Relaxed structures from a DFT study of P on O's site in SiO2 (P3221)

They can include metastable forms, forms that only their symmetry keeps from distorting, and reference structures, such as a clean host or a free molecule. Many lattices were held, and may come from another functional. Learned potentials proposed many of the starting structures, and made any amorphous part.

A supercell with the defect (47 O, 1 P and 24 Si atoms, charge -1), relaxed in HSE06:
72
Lattice="0 -8.5203 -5.416 0 8.5203 -5.416 9.8384 0 -5.416" pbc="T T T"
O 8.233 0.526 -13.775
O 6.333 -1.172 -13.238
O 8.876 2.977 -13.216
Si 9.769 -4.195 -12.733
Si 9.737 4.235 -12.68
Si 7.287 -0.041 -12.593
O 8.979 -2.887 -12.27
O 6.34 1.129 -12.016
O 8.833 5.268 -11.852
O 3.189 -0.612 -11.562
O 5.736 3.635 -11.599
O 8.205 -0.595 -11.398
Si 3.79 -1.951 -10.901
Si 8.822 -2.017 -10.879
Si 6.224 2.274 -10.889
Si 8.708 6.49 -10.83
O 5.199 -1.604 -10.231
O 2.722 2.525 -10.177
O 7.647 2.537 -10.191
O 7.669 -6.159 -10.133
O 2.771 -2.482 -9.781
O 5.182 1.801 -9.752
O 0.304 1.726 -9.72
O 7.722 6.028 -9.645
P 7.892 -3.179 -9.404
Si 1.353 -2.266 -9.079
Si 8.718 -6.601 -9.002
Si 6.083 -2.219 -8.995
Si 3.756 2.024 -9.045
Si 8.661 2.047 -9.038
Si 6.278 6.24 -8.992
O 0.937 -3.711 -8.49
O 3.269 0.647 -8.372
O 5.789 4.84 -8.365
O 5.159 -3.389 -8.321
O 8.117 0.71 -8.335
O 1.471 -1.182 -7.893
O 6.126 -1.01 -7.891
O 3.862 3.144 -7.893
O 8.781 3.205 -7.921
O 3.715 -5.479 -7.756
Si 2.382 -0.049 -7.214
Si 7.178 -0.007 -7.23
Si 4.821 4.248 -7.218
Si 4.581 -4.265 -7.134
O 1.37 -7.308 -6.628
O 3.92 5.427 -6.612
O 1.438 1.05 -6.519
O 6.263 1.095 -6.489
O 3.642 -3.323 -6.228
O 0.751 -4.841 -6.077
O 3.348 -0.7 -6.099
O 8.145 -0.715 -6.145
O 0.898 3.598 -6.15
O 5.698 3.582 -6.047
Si 1.284 -6.222 -5.444
Si 1.319 2.237 -5.432
Si 6.207 2.226 -5.353
Si 3.773 -2.022 -5.286
O 0.529 -1.745 -4.939
O 5.279 -1.806 -4.753
O 2.754 2.513 -4.752
O 0.302 6.815 -4.751
O 0.263 1.78 -4.296
O 5.194 1.803 -4.169
O 2.857 -2.302 -3.999
Si 1.297 -2.2 -3.596
Si 3.715 1.999 -3.572
O 0.881 -3.62 -2.95
O 3.167 0.585 -3.035
O 1.195 -1.067 -2.44
Si 2.228 0.016 -1.852

A supercell with the defect (47 O, 1 P and 24 Si atoms, charge -1), relaxed in PBEsol:
72
Lattice="0 -8.5203 -5.416 0 8.5203 -5.416 9.8384 0 -5.416" pbc="T T T"
Si 8.721 1.901 -14.418
O 8.23 0.486 -13.795
O 6.302 -1.193 -13.206
O 8.832 2.954 -13.191
Si 9.761 -4.193 -12.733
Si 9.695 4.25 -12.699
Si 7.276 -0.048 -12.586
O 8.973 -2.858 -12.298
O 6.322 1.147 -12.037
O 8.782 5.304 -11.881
O 5.718 3.662 -11.568
O 3.205 -0.572 -11.536
O 8.2 -0.573 -11.365
Si 8.84 -2.01 -10.874
Si 3.81 -1.933 -10.893
Si 6.23 2.284 -10.884
Si 8.711 6.512 -10.821
O 5.254 -1.607 -10.256
O 7.699 -6.177 -10.175
O 2.762 2.54 -10.209
O 7.679 2.555 -10.216
O 2.813 -2.471 -9.74
O 0.342 1.723 -9.683
O 5.219 1.785 -9.714
O 7.752 6.024 -9.608
P 7.944 -3.22 -9.401
Si 1.362 -2.275 -9.072
Si 6.118 -2.258 -9.004
Si 3.763 2.012 -9.043
Si 8.665 2.036 -9.034
Si 6.278 6.233 -8.991
O 0.937 -3.743 -8.515
O 5.176 -3.458 -8.38
O 3.254 0.613 -8.407
O 8.099 0.679 -8.36
O 5.768 4.813 -8.397
O 1.442 -1.204 -7.855
O 6.12 -1.069 -7.856
O 3.833 3.118 -7.858
O 8.756 3.188 -7.89
O 3.678 -5.498 -7.732
Si 2.36 -0.039 -7.212
Si 7.158 -0.012 -7.224
Si 4.802 4.249 -7.216
Si 4.567 -4.267 -7.144
O 1.341 -7.296 -6.645
O 1.402 1.087 -6.556
O 3.89 5.445 -6.628
O 6.211 1.11 -6.525
O 3.62 -3.273 -6.282
O 0.75 -4.811 -6.052
O 8.138 -0.663 -6.098
O 3.342 -0.64 -6.066
O 0.851 3.641 -6.122
O 5.702 3.62 -6.026
Si 1.294 -6.211 -5.442
Si 6.206 2.233 -5.36
Si 1.309 2.263 -5.436
Si 3.781 -1.995 -5.294
O 0.567 -1.729 -4.956
O 5.309 -1.787 -4.783
O 2.773 2.537 -4.785
O 0.335 6.825 -4.775
O 0.291 1.766 -4.264
O 5.213 1.804 -4.144
O 2.892 -2.315 -3.98
Si 1.313 -2.216 -3.595
Si 3.708 1.997 -3.579
O 3.15 0.564 -3.066
O 0.9 -3.66 -2.969
O 1.186 -1.098 -2.408
Si 2.221 0.016 -1.849

A supercell with the defect (47 O, 1 P and 24 Si atoms, charge -1), relaxed in RPBE:
72
Lattice="0 -8.5203 -5.416 0 8.5203 -5.416 9.8384 0 -5.416" pbc="T T T"
Si 8.728 1.892 -14.42
O 8.224 0.472 -13.806
O 6.278 -1.193 -13.201
O 8.825 2.945 -13.183
Si 9.746 -4.197 -12.726
Si 9.691 4.249 -12.696
Si 7.261 -0.043 -12.588
O 8.95 -2.856 -12.302
O 6.302 1.161 -12.05
O 8.764 5.309 -11.889
O 5.723 3.688 -11.553
O 3.2 -0.554 -11.515
O 8.191 -0.555 -11.358
Si 8.836 -2 -10.874
Si 3.81 -1.927 -10.887
Si 6.236 2.296 -10.883
Si 8.711 6.517 -10.82
O 5.263 -1.594 -10.261
O 7.722 -6.176 -10.196
O 2.777 2.551 -10.219
O 7.699 2.56 -10.23
O 2.822 -2.482 -9.726
O 0.363 1.705 -9.667
O 5.237 1.786 -9.698
O 7.76 6.019 -9.597
P 7.949 -3.213 -9.402
Si 1.362 -2.282 -9.069
Si 6.122 -2.262 -9.005
Si 3.768 2.01 -9.042
Si 8.67 2.026 -9.034
Si 6.275 6.23 -8.992
O 0.929 -3.757 -8.515
O 5.185 -3.487 -8.406
O 3.255 0.598 -8.424
O 8.099 0.654 -8.38
O 5.764 4.8 -8.405
O 8.737 3.173 -7.873
O 1.43 -1.207 -7.846
O 6.108 -1.086 -7.835
O 3.818 3.11 -7.841
O 3.679 -5.512 -7.723
Si 2.354 -0.034 -7.216
Si 7.153 -0.013 -7.226
Si 4.795 4.251 -7.212
Si 4.568 -4.266 -7.15
O 1.326 -7.288 -6.656
O 1.388 1.103 -6.573
O 3.876 5.454 -6.634
O 6.201 1.125 -6.547
O 3.609 -3.254 -6.314
O 3.341 -0.614 -6.056
O 8.139 -0.643 -6.085
O 0.85 3.66 -6.102
O 0.741 -4.801 -6.034
O 5.704 3.638 -6.011
Si 1.297 -6.209 -5.438
Si 6.216 2.238 -5.364
Si 1.317 2.27 -5.433
Si 3.782 -1.987 -5.303
O 0.57 -1.715 -4.959
O 5.319 -1.781 -4.798
O 2.795 2.538 -4.795
O 0.346 6.829 -4.785
O 0.31 1.758 -4.249
O 5.237 1.789 -4.135
O 2.899 -2.329 -3.983
Si 1.315 -2.222 -3.597
Si 3.722 1.986 -3.578
O 3.159 0.546 -3.07
O 0.908 -3.677 -2.975
O 1.18 -1.107 -2.4
Si 2.217 0.016 -1.845

A supercell with the defect (47 O, 1 P and 24 Si atoms, charge -1), relaxed in r2SCAN:
72
Lattice="0 -8.5203 -5.416 0 8.5203 -5.416 9.8384 0 -5.416" pbc="T T T"
O 8.228 0.519 -13.792
O 6.331 -1.183 -13.225
O 8.866 2.972 -13.208
Si 9.767 -4.194 -12.735
Si 9.734 4.231 -12.672
Si 7.288 -0.04 -12.595
O 8.98 -2.875 -12.286
O 6.336 1.135 -12.023
O 8.825 5.276 -11.859
O 5.735 3.645 -11.594
O 3.175 -0.596 -11.55
O 8.221 -0.576 -11.399
Si 8.831 -2.008 -10.887
Si 3.788 -1.941 -10.903
Si 6.233 2.28 -10.89
Si 8.709 6.495 -10.828
O 7.685 -6.16 -10.154
O 5.201 -1.591 -10.238
O 2.744 2.519 -10.199
O 7.668 2.538 -10.206
O 2.78 -2.486 -9.776
O 0.323 1.734 -9.706
O 5.204 1.805 -9.735
O 7.735 6.021 -9.632
P 7.89 -3.169 -9.417
Si 1.355 -2.273 -9.079
Si 8.722 -6.601 -9.005
Si 6.077 -2.222 -8.999
Si 3.762 2.019 -9.047
Si 8.665 2.039 -9.035
Si 6.282 6.232 -8.988
O 0.934 -3.725 -8.504
O 3.267 0.636 -8.383
O 5.784 4.827 -8.372
O 5.149 -3.402 -8.339
O 8.102 0.701 -8.341
O 1.47 -1.196 -7.881
O 6.111 -1.023 -7.878
O 3.845 3.139 -7.886
O 8.775 3.196 -7.91
O 3.7 -5.486 -7.745
Si 2.38 -0.05 -7.213
Si 7.163 -0.007 -7.225
Si 4.808 4.248 -7.218
Si 4.573 -4.265 -7.135
O 1.35 -7.298 -6.642
O 3.91 5.441 -6.625
O 1.428 1.056 -6.53
O 6.241 1.101 -6.494
O 3.633 -3.312 -6.236
O 0.754 -4.826 -6.069
O 3.348 -0.683 -6.085
O 8.134 -0.705 -6.131
O 0.89 3.604 -6.129
O 5.682 3.591 -6.034
Si 1.29 -6.215 -5.447
Si 1.323 2.234 -5.427
Si 6.208 2.232 -5.35
Si 3.778 -2.015 -5.283
O 0.546 -1.753 -4.948
O 5.292 -1.805 -4.759
O 2.771 2.508 -4.765
O 0.312 6.82 -4.758
O 0.279 1.769 -4.277
O 5.211 1.808 -4.145
O 2.871 -2.304 -3.986
Si 1.304 -2.21 -3.595
Si 3.718 1.994 -3.569
O 0.883 -3.634 -2.951
O 3.161 0.576 -3.042
O 1.185 -1.077 -2.435
Si 2.215 0.019 -1.853
